Relaxed crystal structures

TiMnPt2Si2 (Pmn21), relaxed in r2SCAN:
{"group": "Pmn2_1", "cell": {"a": 3.836, "b": 6.292, "c": 7.322}, "sites": [["Mn", "2a", 0, 0.7762, 0.68], ["Ti", "2a", 0, 0.2756, 0.8383], ["Pt", "2a", 0, 0.9045, 0.0798], ["Pt", "2a", 0, 0.4026, 0.4504], ["Si", "2a", 0, 0.5117, 0.1386], ["Si", "2a", 0, 0.0164, 0.3893]]}
